Relaxed structures: In0.25Ga0.75Sb/AlP0.0625Sb0.9375 on In0.25Ga0.75Sb(001)

Each layer is strained to the substrate's lattice, and an alloy is one quasirandom cell.

Bulk AlP0.0625Sb0.9375, strained in its (001) plane (AlP0.0625Sb0.9375), relaxed in r2SCAN+rVV10:
{"group": "P-4m2", "cell": {"a": 8.788, "c": 12.049}, "sites": [["Al", "4j", 0, 0.2319, 0.1145], ["Al", "4j", 0, 0.2501, 0.6254], ["Al", "4k", 0.2474, 0.5, 0.3714], ["Al", "4k", 0.2487, 0.5, 0.8754], ["P", "1a", 0, 0, 0], ["Sb", "1b", 0.5, 0.5, 0], ["Sb", "1c", 0.5, 0.5, 0.5], ["Sb", "1d", 0, 0, 0.5], ["Sb", "2g", 0, 0.5, 0.0016], ["Sb", "2g", 0, 0.5, 0.4997], ["Sb", "8l", 0.2466, 0.247, 0.2462]]}

A superlattice of the two layers (24 Al, 17 Ga, 7 In, 2 P and 46 Sb atoms), relaxed in r2SCAN:
96
Lattice="8.7879 0 0 0 8.7879 0 0 0 36.7226" pbc="T T T"
Ga 0.004 4.39 0.695
Ga 4.386 4.39 0.71
Ga 4.441 0.004 0.778
In 8.744 0.005 0.782
Sb 2.19 4.392 2.187
Sb 2.291 0.002 2.278
Sb 6.59 4.383 2.27
Sb 6.502 0.01 2.44
In 2.205 2.221 3.927
Ga 6.569 2.235 3.908
In 2.205 6.567 3.923
Ga 6.57 6.553 3.861
Sb 4.481 2.216 5.542
Sb 8.69 2.203 5.517
Sb 4.504 6.57 5.504
Sb 8.668 6.584 5.48
Ga 4.441 4.411 7.021
Ga 8.731 4.41 7.014
Ga 4.446 8.77 7.013
Ga 8.729 8.77 7.008
Sb 2.204 4.475 8.445
Sb 2.194 8.702 8.466
Sb 6.589 0 8.594
Sb 6.575 4.395 8.573
In 2.217 2.212 10.088
Ga 6.574 2.214 10.08
Ga 2.216 6.569 10.067
Ga 6.578 6.576 10.075
Sb 8.773 6.504 11.549
Sb 8.678 2.292 11.64
Sb 4.42 6.585 11.624
Sb 4.508 2.2 11.714
Ga 4.466 4.416 13.196
Ga 8.706 4.423 13.195
Ga 4.465 8.764 13.175
In 8.736 8.766 13.183
Sb 2.192 4.398 14.562
Sb 2.301 -0.001 14.651
Sb 6.583 4.421 14.859
Sb 6.507 8.765 14.868
In 2.214 2.227 16.295
In 2.214 6.564 16.3
Ga 6.567 2.175 16.374
Ga 6.566 6.617 16.421
Sb 8.733 2.162 17.929
Sb 8.742 6.626 17.948
Sb 4.443 2.184 17.974
Sb 4.432 6.606 17.994
Al 4.413 4.39 19.444
Al 8.767 4.389 19.392
Al 0.137 0.005 19.522
Al 4.253 0.005 19.534
P 2.192 0.004 20.888
Sb 6.593 0.002 20.915
Sb 2.183 4.39 20.899
Sb 6.604 4.392 20.951
Al 2.192 2.039 22.276
Al 2.192 6.749 22.269
Al 6.595 2.181 22.435
Al 6.595 6.607 22.431
Sb 0.039 2.17 23.882
Sb 4.355 2.172 23.875
Sb 0.04 6.618 23.878
Sb 4.354 6.616 23.871
Al 4.389 -0.001 25.42
Al 0.028 4.395 25.386
Al 4.367 4.395 25.384
Al 0.006 8.787 25.422
Sb 2.196 -0.001 26.933
Sb 6.594 -0.001 26.929
Sb 2.197 4.394 26.933
Sb 6.593 4.394 26.93
Al 2.195 2.194 28.441
Al 2.195 6.594 28.441
Al 6.597 2.172 28.477
Al 6.597 6.616 28.478
Sb 0.03 2.168 29.996
Sb 4.368 2.158 29.976
Sb 0.03 6.62 29.995
Sb 4.369 6.63 29.976
Al 4.377 4.394 31.416
Al 0.023 4.394 31.464
Al 0.166 -0.001 31.583
Al 4.236 -0.001 31.576
Sb 6.569 4.395 32.917
Sb 6.592 8.787 32.936
Sb 2.226 4.395 32.97
P 2.205 8.786 32.967
Al 2.22 2.044 34.341
Al 2.22 6.744 34.348
Al 6.574 2.201 34.428
Al 6.574 6.587 34.432
Sb 0.016 2.248 35.854
Sb 4.386 2.162 35.943
Sb 0.014 6.541 35.863
Sb 4.389 6.626 35.951
